Relaxed structures from a DFT study of B substituting for Si at the (110) twin boundary in MnP-type NiSi

They can include metastable forms and reference structures, such as a clean host or a free molecule. Learned potentials proposed many of the starting structures, and made any amorphous part.

A periodic cell (BNi72Si71), relaxed in r2SCAN with the first 24 atoms held:
144
Lattice="5.5689 6.1081 0 -5.5689 6.1081 0 0 0 25.0817" pbc="T T T"
Ni -0.311 5.533 0.007
Ni -0.311 11.641 0.007
Si -0.963 3.313 0.412
Si -0.963 9.421 0.412
Si -1.763 7.01 0.972
Si 3.806 7.011 0.972
Ni 0.387 1.621 1.335
Ni -2.457 4.832 1.305
Ni 3.112 4.832 1.305
Ni 0.387 7.729 1.335
Si -4.619 5.471 1.932
Si 0.95 5.47 1.932
Si -1.834 2.417 23.15
Si -1.834 8.524 23.15
Ni -2.398 4.675 23.747
Ni 3.171 4.675 23.747
Ni 0.327 1.778 23.777
Ni 0.327 7.886 23.777
Si 1.022 3.957 24.109
Si 1.022 10.065 24.109
Si -3.747 6.367 24.67
Si 1.822 6.367 24.67
Ni -3.096 8.587 25.075
Ni 2.473 8.587 25.075
Si 1.895 3.078 2.246
Si 1.894 9.186 2.247
Ni -0.341 3.755 2.74
Ni -0.342 9.863 2.74
Ni -3.106 6.893 2.871
Ni 2.461 6.893 2.872
Si -0.899 1.525 3.281
Si -0.895 7.634 3.284
Si -1.851 5.156 3.646
Si 3.718 5.157 3.645
Ni -2.438 2.928 4.209
Ni -5.219 5.913 4.174
Ni 0.347 5.909 4.177
Ni -2.435 9.037 4.21
Si 0.944 3.647 4.662
Si 0.942 9.755 4.663
Si -3.694 7.323 5.113
Si 1.863 7.324 5.111
Ni -0.332 1.942 5.55
Ni -3.116 5.065 5.595
Ni 2.454 5.063 5.598
Ni -0.331 8.048 5.562
Si -0.918 5.779 6.096
Si 4.653 5.781 6.09
Si -1.861 3.336 6.481
Si -1.854 9.445 6.479
Ni 0.34 4.048 6.968
Ni -2.434 7.172 7.046
Ni 3.125 7.172 7.025
Ni 0.346 10.163 6.964
Si 0.934 1.792 7.472
Si 0.911 7.917 7.513
Si -3.719 5.465 7.9
Si 1.843 5.465 7.891
Ni 2.462 3.2 8.389
Ni -0.345 6.203 8.369
Ni 5.239 6.183 8.362
Ni 2.444 9.311 8.402
Si -0.919 3.964 8.922
Si -0.892 10.04 8.922
Si 3.703 7.592 9.282
Si -1.841 7.628 9.369
Ni 0.338 2.223 9.703
Ni -2.431 5.382 9.81
Ni 3.153 5.356 9.794
Ni 0.304 8.288 9.85
Si -4.662 6.047 10.337
Si 0.926 6.016 10.29
Si 1.863 3.651 10.605
Si 1.853 9.78 10.614
Ni -0.309 4.298 11.241
Ni -3.103 7.532 11.248
Ni 2.418 7.492 11.215
Ni -0.337 10.309 11.234
B -1.063 8.232 11.543
Si -1.031 2.128 11.595
Si 3.784 5.777 12.096
Si -1.805 5.866 12.109
Ni 3.157 3.538 12.495
Ni -2.487 3.615 12.53
Ni 0.272 6.71 12.455
Ni 0.321 0.57 12.551
Si 0.812 8.876 12.81
Si 0.991 2.788 12.939
Si 1.773 5.211 13.439
Si -3.805 5.183 13.498
Ni -0.374 4.482 13.849
Ni 2.417 7.409 13.817
Ni -3.113 7.369 13.857
Ni -0.396 10.6 13.855
Si -0.937 6.75 14.425
Si 4.592 6.752 14.449
Si -1.901 3.028 14.758
Si -1.889 9.133 14.766
Ni 0.337 8.463 15.238
Ni 0.336 2.342 15.257
Ni -2.451 5.323 15.381
Ni 3.101 5.321 15.375
Si 0.905 4.577 15.779
Si 0.898 10.684 15.795
Si 1.845 7.059 16.148
Si -3.724 7.047 16.166
Ni 2.435 3.17 16.72
Ni -0.344 6.297 16.676
Ni 5.218 6.299 16.69
Ni 2.436 9.279 16.719
Si -0.946 2.446 17.177
Si -0.939 8.553 17.172
Si -1.858 4.879 17.611
Si 3.705 4.877 17.611
Ni 0.339 4.145 18.056
Ni -2.449 7.135 18.106
Ni 3.116 7.134 18.105
Ni 0.337 10.254 18.062
Si -4.647 6.416 18.602
Si 0.919 6.417 18.593
Si 1.86 2.747 18.992
Si 1.86 8.856 18.992
Ni -0.338 2.028 19.486
Ni -3.125 5.018 19.534
Ni 2.441 5.019 19.531
Ni -0.338 8.138 19.485
Si -0.925 4.287 19.976
Si -0.929 10.396 19.979
Si -1.845 6.72 20.417
Si 3.722 6.72 20.416
Ni -2.441 2.869 20.907
Ni -5.227 5.997 20.874
Ni 0.342 5.998 20.871
Ni -2.442 8.978 20.908
Si 0.931 2.115 21.436
Si 0.931 8.223 21.435
Si -3.69 4.589 21.802
Si 1.878 4.59 21.801
Ni -0.329 3.847 22.212
Ni -0.329 9.954 22.212
Ni -3.131 6.816 22.34
Ni 2.438 6.817 22.341
Si -0.894 6.136 22.836
Si 4.674 6.137 22.837

A periodic cell (BNi72Si71), relaxed in r2SCAN with the first 24 atoms held:
144
Lattice="5.5689 6.1081 0 -5.5689 6.1081 0 0 0 25.0817" pbc="T T T"
Ni -0.311 5.533 0.007
Ni -0.311 11.641 0.007
Si -0.963 3.313 0.412
Si -0.963 9.421 0.412
Si -1.763 7.01 0.972
Si 3.806 7.011 0.972
Ni 0.387 1.621 1.335
Ni -2.457 4.832 1.305
Ni 3.112 4.832 1.305
Ni 0.387 7.729 1.335
Si -4.619 5.471 1.932
Si 0.95 5.47 1.932
Si -1.834 2.417 23.15
Si -1.834 8.524 23.15
Ni -2.398 4.675 23.747
Ni 3.171 4.675 23.747
Ni 0.327 1.778 23.777
Ni 0.327 7.886 23.777
Si 1.022 3.957 24.109
Si 1.022 10.065 24.109
Si -3.747 6.367 24.67
Si 1.822 6.367 24.67
Ni -3.096 8.587 25.075
Ni 2.473 8.587 25.075
Si 1.892 9.187 2.246
Si 1.896 3.078 2.252
Ni -0.34 3.752 2.743
Ni -0.343 9.863 2.745
Ni -3.108 6.893 2.872
Ni 2.462 6.893 2.869
Si -0.896 1.523 3.286
Si -0.899 7.634 3.286
Si -1.854 5.153 3.646
Si 3.712 5.153 3.652
Ni -2.44 2.926 4.208
Ni -5.223 5.904 4.178
Ni 0.348 5.905 4.173
Ni -2.441 9.034 4.22
Si 0.94 3.645 4.673
Si 0.936 9.748 4.67
Si -3.705 7.316 5.111
Si 1.868 7.315 5.104
Ni -0.33 1.933 5.562
Ni -3.118 5.051 5.599
Ni 2.454 5.054 5.612
Ni -0.342 8.049 5.561
Si -0.917 5.766 6.084
Si 4.652 5.763 6.094
Si -1.853 3.328 6.481
Si -1.888 9.431 6.524
Ni 0.348 4.047 6.978
Ni -2.441 7.164 7.023
Ni 3.135 7.158 7.028
Ni 0.328 10.145 6.986
Si 0.932 1.8 7.505
Si 0.945 7.885 7.459
Si 1.882 5.436 7.942
Si -3.721 5.453 7.897
Ni -0.324 6.175 8.341
Ni 5.228 6.18 8.367
Ni 2.461 9.297 8.393
Ni 2.426 3.196 8.5
Si -0.911 3.95 8.919
Si -0.936 10.058 8.943
Si 3.687 7.536 9.292
Si -1.843 7.581 9.263
Ni 0.356 8.319 9.675
Ni 0.381 2.288 9.761
Ni -2.419 5.366 9.807
Ni 3.053 5.211 9.958
Si 0.905 5.974 10.303
Si -4.644 6.072 10.299
B 1.739 3.634 10.609
Si 1.84 9.776 10.605
Ni -0.285 4.278 11.247
Ni 2.379 7.497 11.195
Ni -3.166 7.59 11.152
Ni -0.295 10.426 11.225
Si -1.019 8.259 11.543
Si -1.066 2.128 11.566
Si -1.822 5.847 12.092
Si 3.776 5.859 12.144
Ni 3.064 3.68 12.351
Ni 0.323 0.595 12.532
Ni -2.475 3.631 12.527
Ni 0.304 6.678 12.523
Si 0.995 2.84 12.77
Si 0.956 8.901 12.937
Si -3.799 5.217 13.496
Si 1.764 5.2 13.476
Ni -0.38 4.492 13.845
Ni -3.117 7.409 13.79
Ni 2.456 7.38 13.828
Ni -0.391 10.606 13.846
Si -0.966 6.76 14.441
Si 4.622 6.751 14.457
Si -1.911 9.156 14.709
Si -1.882 3.031 14.758
Ni 0.354 2.354 15.216
Ni 0.339 8.461 15.249
Ni -2.453 5.321 15.388
Ni 3.111 5.323 15.379
Si 0.901 4.577 15.781
Si 0.908 10.684 15.792
Si -3.717 7.058 16.14
Si 1.848 7.056 16.157
Ni 2.441 3.173 16.7
Ni -0.346 6.303 16.68
Ni 5.227 6.298 16.685
Ni 2.448 9.278 16.721
Si -0.926 2.445 17.161
Si -0.944 8.56 17.167
Si -1.853 4.878 17.616
Si 3.709 4.878 17.611
Ni 0.344 4.15 18.052
Ni -2.448 7.139 18.096
Ni 3.125 7.139 18.102
Ni 0.342 10.255 18.057
Si -4.643 6.42 18.596
Si 0.924 6.42 18.597
Si 1.867 2.752 18.983
Si 1.865 8.858 18.991
Ni -0.333 2.032 19.481
Ni -3.123 5.021 19.532
Ni 2.445 5.022 19.532
Ni -0.335 8.14 19.48
Si -0.922 4.289 19.975
Si -0.924 10.398 19.976
Si -1.842 6.723 20.413
Si 3.728 6.723 20.414
Ni -2.438 2.871 20.906
Ni -5.224 5.999 20.87
Ni 0.345 6 20.872
Ni -2.439 8.979 20.904
Si 0.933 2.116 21.432
Si 0.933 8.224 21.434
Si -3.689 4.59 21.801
Si 1.88 4.59 21.8
Ni -0.327 3.847 22.211
Ni -0.328 9.955 22.211
Ni -3.13 6.817 22.337
Ni 2.439 6.817 22.338
Si -0.894 6.137 22.836
Si 4.676 6.137 22.835

A periodic cell (BNi72Si71), relaxed in r2SCAN with the first 24 atoms held:
144
Lattice="5.5689 6.1081 0 -5.5689 6.1081 0 0 0 25.0817" pbc="T T T"
Ni -0.311 5.533 0.007
Ni -0.311 11.641 0.007
Si -0.963 3.313 0.412
Si -0.963 9.421 0.412
Si -1.763 7.01 0.972
Si 3.806 7.011 0.972
Ni 0.387 1.621 1.335
Ni -2.457 4.832 1.305
Ni 3.112 4.832 1.305
Ni 0.387 7.729 1.335
Si -4.619 5.471 1.932
Si 0.95 5.47 1.932
Si -1.834 2.417 23.15
Si -1.834 8.524 23.15
Ni -2.398 4.675 23.747
Ni 3.171 4.675 23.747
Ni 0.327 1.778 23.777
Ni 0.327 7.886 23.777
Si 1.022 3.957 24.109
Si 1.022 10.065 24.109
Si -3.747 6.367 24.67
Si 1.822 6.367 24.67
Ni -3.096 8.587 25.075
Ni 2.473 8.587 25.075
Si 1.896 3.077 2.248
Si 1.893 9.188 2.243
Ni -0.34 3.753 2.744
Ni -0.344 9.863 2.738
Ni -3.107 6.891 2.878
Ni 2.462 6.892 2.866
Si -0.894 1.521 3.28
Si -0.901 7.633 3.281
Si -1.852 5.154 3.648
Si 3.714 5.153 3.647
Ni -2.437 2.925 4.201
Ni -5.217 5.911 4.179
Ni 0.34 5.906 4.177
Ni -2.44 9.035 4.214
Si 0.944 3.644 4.667
Si 0.943 9.754 4.657
Si -3.674 7.314 5.138
Si 1.861 7.32 5.094
Ni -0.324 1.938 5.546
Ni -0.344 8.054 5.544
Ni -3.117 5.063 5.594
Ni 2.444 5.057 5.603
Si -0.921 5.788 6.115
Si 4.635 5.77 6.074
Si -1.851 3.336 6.466
Si -1.891 9.42 6.506
Ni 0.345 4.05 6.98
Ni 3.117 7.166 7.011
Ni 0.324 10.16 6.952
Ni -2.423 7.166 7.125
Si 0.93 7.911 7.439
Si 0.941 1.792 7.466
Si -3.762 5.475 7.876
Si 1.831 5.453 7.904
Ni 5.2 6.198 8.329
Ni -0.382 6.288 8.387
Ni 2.436 9.342 8.36
Ni 2.5 3.106 8.487
Si -0.955 4.031 8.895
Si -0.952 10.052 8.9
B -1.754 7.619 9.266
Si 3.689 7.631 9.255
Ni 0.34 8.38 9.642
Ni 0.305 2.28 9.652
Ni -2.423 5.518 9.725
Ni 3.135 5.396 9.792
Si -4.672 6.101 10.267
Si 0.9 6.1 10.292
Si 1.802 3.73 10.61
Si 1.866 9.847 10.566
Ni -3.119 7.603 10.994
Ni -0.343 4.366 11.222
Ni 2.405 7.56 11.19
Ni -0.305 10.434 11.212
Si -1.032 8.247 11.43
Si -1.021 2.177 11.552
Si -1.863 5.902 12.068
Si 3.763 5.854 12.101
Ni 0.326 0.603 12.509
Ni -2.479 3.65 12.508
Ni 3.102 3.631 12.491
Ni 0.299 6.7 12.514
Si 0.966 2.818 12.933
Si 0.943 8.914 12.902
Si -3.805 5.216 13.492
Si 1.767 5.222 13.481
Ni -3.108 7.395 13.788
Ni 2.457 7.399 13.818
Ni -0.387 10.606 13.848
Ni -0.378 4.497 13.866
Si -0.958 6.755 14.433
Si 4.622 6.753 14.442
Si -1.893 9.141 14.746
Si -1.891 3.04 14.755
Ni 0.343 8.457 15.244
Ni 0.35 2.35 15.251
Ni -2.452 5.325 15.385
Ni 3.116 5.324 15.379
Si 0.912 4.58 15.794
Si 0.907 10.686 15.788
Si -3.712 7.054 16.154
Si 1.853 7.055 16.152
Ni 2.444 3.169 16.718
Ni -0.343 6.301 16.682
Ni 5.227 6.301 16.684
Ni 2.442 9.277 16.72
Si -0.939 2.448 17.173
Si -0.939 8.556 17.169
Si -1.856 4.879 17.614
Si 3.713 4.88 17.613
Ni 0.343 4.148 18.059
Ni -2.445 7.136 18.107
Ni 3.121 7.137 18.104
Ni 0.342 10.256 18.056
Si -4.644 6.419 18.599
Si 0.923 6.418 18.598
Si 1.864 2.749 18.991
Si 1.863 8.858 18.992
Ni -0.335 2.03 19.484
Ni -3.123 5.02 19.534
Ni 2.446 5.021 19.533
Ni -0.335 8.138 19.483
Si -0.923 4.288 19.978
Si -0.924 10.396 19.976
Si -1.842 6.721 20.417
Si 3.727 6.721 20.416
Ni -2.439 2.87 20.907
Ni -5.224 5.998 20.872
Ni 0.345 5.998 20.873
Ni -2.438 8.978 20.906
Si 0.933 2.115 21.435
Si 0.932 8.223 21.435
Si -3.689 4.589 21.802
Si 1.881 4.589 21.801
Ni -0.327 3.846 22.213
Ni -0.328 9.954 22.211
Ni -3.13 6.817 22.34
Ni 2.439 6.817 22.34
Si -0.894 6.136 22.837
Si 4.676 6.136 22.836

A periodic cell (BNi72Si71), relaxed in r2SCAN with the first 24 atoms held:
144
Lattice="5.5689 6.1081 0 -5.5689 6.1081 0 0 0 25.0817" pbc="T T T"
Ni -0.311 5.533 0.007
Ni -0.311 11.641 0.007
Si -0.963 3.313 0.412
Si -0.963 9.421 0.412
Si -1.763 7.01 0.972
Si 3.806 7.011 0.972
Ni 0.387 1.621 1.335
Ni -2.457 4.832 1.305
Ni 3.112 4.832 1.305
Ni 0.387 7.729 1.335
Si -4.619 5.471 1.932
Si 0.95 5.47 1.932
Si -1.834 2.417 23.15
Si -1.834 8.524 23.15
Ni -2.398 4.675 23.747
Ni 3.171 4.675 23.747
Ni 0.327 1.778 23.777
Ni 0.327 7.886 23.777
Si 1.022 3.957 24.109
Si 1.022 10.065 24.109
Si -3.747 6.367 24.67
Si 1.822 6.367 24.67
Ni -3.096 8.587 25.075
Ni 2.473 8.587 25.075
Si 1.896 3.075 2.246
Si 1.896 9.184 2.246
Ni -0.34 3.748 2.74
Ni -0.341 9.857 2.739
Ni -3.106 6.886 2.869
Ni 2.463 6.885 2.869
Si -0.895 1.516 3.282
Si -0.895 7.624 3.281
Si -1.854 5.144 3.645
Si 3.712 5.144 3.649
Ni -2.44 2.914 4.208
Ni -5.224 5.892 4.173
Ni 0.347 5.893 4.175
Ni -2.441 9.023 4.207
Si 0.937 3.631 4.67
Si 0.938 9.738 4.665
Si -3.702 7.303 5.105
Si 1.871 7.301 5.106
Ni -0.335 8.025 5.55
Ni -0.337 1.919 5.552
Ni -3.116 5.041 5.598
Ni 2.452 5.039 5.605
Si -0.913 5.748 6.092
Si 4.653 5.75 6.092
Si -1.867 3.306 6.483
Si -1.864 9.413 6.478
Ni 0.339 4.021 6.981
Ni -2.445 7.135 7.027
Ni 3.123 7.134 7.034
Ni 0.338 10.124 6.972
Si 0.918 1.756 7.473
Si 0.924 7.86 7.469
Si -3.716 5.421 7.908
Si 1.865 5.421 7.933
Ni 2.444 3.163 8.393
Ni -0.334 6.142 8.367
Ni 5.226 6.149 8.36
Ni 2.443 9.263 8.401
Si -0.93 3.896 8.923
Si -0.919 10.019 8.924
Si -1.884 7.539 9.292
Si 3.651 7.517 9.325
Ni 0.304 2.148 9.718
Ni 0.337 8.275 9.707
Ni -2.431 5.306 9.834
Ni 3.152 5.285 9.892
Si -4.657 5.995 10.303
Si 0.88 5.978 10.341
Si 1.807 3.594 10.607
Si 1.851 9.678 10.631
Ni -0.346 4.203 11.242
Ni -3.172 7.462 11.241
Ni -0.331 10.409 11.242
Ni 2.458 7.284 11.353
Si -1.074 2.02 11.632
Si -1.033 8.223 11.574
B 3.868 5.634 11.934
Si -1.77 5.786 12.135
Ni 0.253 0.493 12.518
Ni -2.481 3.589 12.547
Ni 3.152 3.689 12.47
Ni 0.325 6.708 12.572
Si 0.974 2.813 12.919
Si 0.924 8.953 12.977
Si 1.985 5.393 13.346
Si -3.787 5.235 13.502
Ni -0.311 4.541 13.839
Ni -3.121 7.429 13.853
Ni -0.39 10.648 13.891
Ni 2.405 7.557 14.003
Si 4.599 6.824 14.41
Si -0.936 6.79 14.473
Si -1.83 3.13 14.794
Si -1.904 9.195 14.762
Ni 0.364 2.428 15.264
Ni 0.317 8.529 15.303
Ni -2.452 5.385 15.409
Ni 3.12 5.403 15.379
Si 0.935 4.662 15.764
Si 0.906 10.747 15.813
Si -3.726 7.114 16.177
Si 1.828 7.102 16.214
Ni 2.438 3.239 16.723
Ni -0.347 6.349 16.708
Ni 5.225 6.358 16.686
Ni 2.446 9.332 16.73
Si -0.929 2.492 17.189
Si -0.961 8.606 17.206
Si -1.848 4.919 17.63
Si 3.718 4.934 17.616
Ni 0.347 4.189 18.063
Ni -2.451 7.174 18.122
Ni 3.13 7.182 18.126
Ni 0.343 10.292 18.074
Si -4.646 6.451 18.606
Si 0.928 6.453 18.616
Si 1.857 2.785 18.995
Si 1.859 8.89 19.001
Ni -0.336 2.06 19.499
Ni -3.125 5.045 19.541
Ni 2.446 5.048 19.54
Ni -0.338 8.165 19.501
Si -0.926 4.312 19.982
Si -0.931 10.422 19.982
Si -1.841 6.74 20.426
Si 3.731 6.742 20.428
Ni -2.438 2.888 20.912
Ni -5.224 6.014 20.877
Ni 0.345 6.015 20.88
Ni -2.44 8.996 20.91
Si 0.937 2.129 21.442
Si 0.937 8.237 21.445
Si -3.694 4.6 21.806
Si 1.876 4.6 21.805
Ni -0.331 3.855 22.214
Ni -0.331 9.963 22.213
Ni -3.134 6.824 22.343
Ni 2.437 6.823 22.345
Si -0.898 6.141 22.841
Si 4.673 6.141 22.84

A periodic cell (BNi72Si71), relaxed in r2SCAN with the first 24 atoms held:
144
Lattice="5.5689 6.1081 0 -5.5689 6.1081 0 0 0 25.0817" pbc="T T T"
Ni -0.311 5.533 0.007
Ni -0.311 11.641 0.007
Si -0.963 3.313 0.412
Si -0.963 9.421 0.412
Si -1.763 7.01 0.972
Si 3.806 7.011 0.972
Ni 0.387 1.621 1.335
Ni -2.457 4.832 1.305
Ni 3.112 4.832 1.305
Ni 0.387 7.729 1.335
Si -4.619 5.471 1.932
Si 0.95 5.47 1.932
Si -1.834 2.417 23.15
Si -1.834 8.524 23.15
Ni -2.398 4.675 23.747
Ni 3.171 4.675 23.747
Ni 0.327 1.778 23.777
Ni 0.327 7.886 23.777
Si 1.022 3.957 24.109
Si 1.022 10.065 24.109
Si -3.747 6.367 24.67
Si 1.822 6.367 24.67
Ni -3.096 8.587 25.075
Ni 2.473 8.587 25.075
Si 1.895 3.079 2.247
Si 1.891 9.188 2.246
Ni -0.341 3.757 2.743
Ni -0.345 9.867 2.74
Ni -3.107 6.893 2.871
Ni 2.458 6.895 2.869
Si -0.902 1.527 3.279
Si -0.898 7.635 3.283
Si -1.849 5.159 3.65
Si 3.709 5.157 3.651
Ni -2.441 2.932 4.209
Ni -5.225 5.912 4.171
Ni 0.344 5.908 4.182
Ni -2.439 9.039 4.21
Si 0.943 3.653 4.671
Si 0.939 9.759 4.665
Si -3.704 7.325 5.105
Si 1.858 7.324 5.104
Ni -0.336 1.946 5.546
Ni -3.113 5.067 5.594
Ni 2.447 5.066 5.614
Ni -0.34 8.05 5.555
Si -0.9 5.792 6.129
Si 4.645 5.779 6.083
Si -1.854 3.345 6.473
Si -1.862 9.447 6.484
Ni 0.349 4.069 6.985
Ni -2.437 7.173 7.029
Ni 3.118 7.172 7.013
Ni 0.332 10.16 6.966
Si 0.932 1.808 7.467
Si 0.903 7.888 7.486
Si -3.738 5.476 7.887
Si 1.829 5.499 7.965
Ni 5.223 6.204 8.342
Ni 2.446 3.231 8.399
Ni 2.428 9.322 8.369
Ni -0.291 6.17 8.489
Si -0.962 3.97 8.892
Si -0.915 10.072 8.933
Si -1.874 7.612 9.28
Si 3.69 7.617 9.259
Ni 0.328 2.275 9.688
Ni 0.336 8.294 9.724
Ni -2.46 5.398 9.805
Ni 3.135 5.405 9.817
B 1.037 6.03 10.305
Si -4.676 6.075 10.291
Si 1.783 3.801 10.604
Si 1.828 9.772 10.589
Ni -0.323 4.456 11.117
Ni 2.358 7.457 11.145
Ni -3.204 7.578 11.189
Ni -0.324 10.431 11.232
Si -1.039 2.197 11.549
Si -1.054 8.259 11.565
Si -1.844 5.875 12.095
Si 3.75 5.857 12.12
Ni 0.318 6.657 12.423
Ni 0.305 0.594 12.522
Ni -2.478 3.644 12.497
Ni 3.092 3.639 12.515
Si 0.974 2.79 12.933
Si 0.959 8.877 12.911
Si -3.815 5.209 13.486
Si 1.749 5.21 13.468
Ni -0.387 4.477 13.822
Ni -3.091 7.38 13.816
Ni 2.453 7.377 13.809
Ni -0.383 10.587 13.851
Si -0.908 6.74 14.412
Si 4.618 6.743 14.451
Si -1.893 3.023 14.746
Si -1.88 9.126 14.763
Ni 0.35 2.342 15.251
Ni 0.355 8.455 15.255
Ni -2.441 5.32 15.362
Ni 3.109 5.309 15.372
Si 0.902 4.571 15.779
Si 0.914 10.684 15.789
Si -3.707 7.044 16.152
Si 1.86 7.045 16.154
Ni 2.443 3.166 16.716
Ni -0.338 6.295 16.674
Ni 5.229 6.292 16.686
Ni 2.447 9.275 16.716
Si -0.938 2.443 17.173
Si -0.936 8.55 17.175
Si -1.855 4.88 17.605
Si 3.71 4.876 17.61
Ni 0.344 4.145 18.054
Ni -2.444 7.134 18.105
Ni 3.124 7.134 18.106
Ni 0.344 10.253 18.056
Si -4.642 6.416 18.599
Si 0.924 6.416 18.595
Si 1.866 2.748 18.99
Si 1.866 8.855 18.99
Ni -0.333 2.028 19.483
Ni -3.121 5.018 19.53
Ni 2.446 5.019 19.532
Ni -0.333 8.138 19.485
Si -0.922 4.287 19.974
Si -0.923 10.396 19.976
Si -1.842 6.72 20.416
Si 3.728 6.72 20.416
Ni -2.437 2.869 20.905
Ni -5.223 5.997 20.872
Ni 0.346 5.997 20.871
Ni -2.438 8.977 20.907
Si 0.933 2.114 21.435
Si 0.935 8.223 21.435
Si -3.687 4.588 21.8
Si 1.881 4.589 21.801
Ni -0.327 3.846 22.211
Ni -0.327 9.954 22.212
Ni -3.129 6.816 22.34
Ni 2.44 6.816 22.339
Si -0.893 6.136 22.835
Si 4.676 6.136 22.836

A periodic cell (BNi72Si71), relaxed in r2SCAN with the first 24 atoms held:
144
Lattice="5.5689 6.1081 0 -5.5689 6.1081 0 0 0 25.0817" pbc="T T T"
Ni -0.311 5.533 0.007
Ni -0.311 11.641 0.007
Si -0.963 3.313 0.412
Si -0.963 9.421 0.412
Si -1.763 7.01 0.972
Si 3.806 7.011 0.972
Ni 0.387 1.621 1.335
Ni -2.457 4.832 1.305
Ni 3.112 4.832 1.305
Ni 0.387 7.729 1.335
Si -4.619 5.471 1.932
Si 0.95 5.47 1.932
Si -1.834 2.417 23.15
Si -1.834 8.524 23.15
Ni -2.398 4.675 23.747
Ni 3.171 4.675 23.747
Ni 0.327 1.778 23.777
Ni 0.327 7.886 23.777
Si 1.022 3.957 24.109
Si 1.022 10.065 24.109
Si -3.747 6.367 24.67
Si 1.822 6.367 24.67
Ni -3.096 8.587 25.075
Ni 2.473 8.587 25.075
Si 1.895 3.078 2.245
Si 1.893 9.186 2.243
Ni -0.342 3.755 2.735
Ni -0.344 9.863 2.737
Ni -3.107 6.892 2.87
Ni 2.46 6.893 2.868
Si -0.899 1.524 3.278
Si -0.896 7.633 3.283
Si -1.852 5.154 3.643
Si 3.715 5.155 3.644
Ni -2.44 2.925 4.202
Ni -5.222 5.909 4.17
Ni 0.345 5.907 4.176
Ni -2.437 9.034 4.209
Si 0.942 3.645 4.657
Si 0.939 9.753 4.659
Si -3.701 7.32 5.109
Si 1.863 7.321 5.104
Ni -0.335 1.938 5.542
Ni -3.121 5.062 5.587
Ni 2.452 5.059 5.596
Ni -0.333 8.047 5.556
Si -0.926 5.78 6.093
Si 4.65 5.775 6.085
Si -1.855 3.338 6.466
Si -1.855 9.443 6.479
Ni 0.34 4.053 6.955
Ni -2.444 7.17 7.04
Ni 3.125 7.168 7.017
Ni 0.339 10.156 6.961
Si 0.919 1.79 7.472
Si 0.921 7.915 7.496
Si -3.732 5.465 7.886
Si 1.844 5.464 7.89
Ni 2.444 3.204 8.37
Ni -0.344 6.191 8.364
Ni 5.224 6.174 8.358
Ni 2.464 9.319 8.379
Si -0.91 3.949 8.912
Si -0.902 10.014 8.941
Si -1.849 7.627 9.339
Si 3.687 7.589 9.276
Ni 0.339 2.207 9.711
Ni 0.35 8.271 9.725
Ni -2.443 5.363 9.782
Ni 3.145 5.351 9.797
Si -4.68 6.039 10.329
Si 0.906 6.013 10.303
Si 1.893 3.628 10.609
Si 1.809 9.762 10.6
Ni -0.285 4.253 11.242
Ni -3.128 7.504 11.233
Ni 2.376 7.491 11.216
Ni -0.347 10.376 11.208
Si -1.063 2.105 11.588
Si -1.812 5.757 12.011
Si 3.761 5.777 12.097
B -1.43 7.862 12.334
Ni -2.5 3.608 12.526
Ni 0.257 6.676 12.517
Ni 0.309 0.582 12.562
Ni 3.154 3.518 12.554
Si 0.757 8.877 12.764
Si 0.942 2.809 12.929
Si -3.792 5.214 13.491
Si 1.774 5.214 13.47
Ni -3.071 7.445 13.836
Ni 2.397 7.432 13.825
Ni -0.388 4.502 13.868
Ni -0.385 10.624 13.851
Si -0.914 6.77 14.464
Si 4.579 6.769 14.451
Si -1.914 3.046 14.76
Si -1.86 9.179 14.812
Ni 0.333 2.359 15.247
Ni 0.345 8.501 15.289
Ni 3.099 5.343 15.392
Ni -2.447 5.356 15.377
Si 0.9 4.59 15.8
Si 0.913 10.721 15.793
Si -3.723 7.07 16.168
Si 1.846 7.079 16.164
Ni 2.433 3.185 16.733
Ni -0.343 6.314 16.703
Ni 5.218 6.321 16.694
Ni 2.439 9.302 16.726
Si -0.945 2.466 17.18
Si -0.94 8.565 17.202
Si -1.858 4.895 17.619
Si 3.71 4.894 17.62
Ni 0.34 4.16 18.069
Ni -2.451 7.148 18.118
Ni 3.121 7.149 18.114
Ni 0.341 10.267 18.064
Si -4.648 6.429 18.606
Si 0.927 6.432 18.609
Si 1.856 2.759 19.002
Si 1.862 8.868 18.998
Ni -0.339 2.038 19.49
Ni -3.127 5.029 19.537
Ni 2.443 5.028 19.54
Ni -0.337 8.149 19.5
Si -0.928 4.296 19.983
Si -0.927 10.406 19.981
Si -1.844 6.727 20.425
Si 3.726 6.727 20.423
Ni -2.439 2.876 20.911
Ni -5.226 6.003 20.876
Ni 0.343 6.004 20.878
Ni -2.441 8.985 20.912
Si 0.93 2.119 21.441
Si 0.936 8.228 21.443
Si -3.69 4.594 21.804
Si 1.877 4.593 21.805
Ni -0.331 3.85 22.215
Ni -0.329 9.957 22.213
Ni -3.133 6.819 22.344
Ni 2.438 6.818 22.344
Si -0.896 6.138 22.84
Si 4.674 6.138 22.839
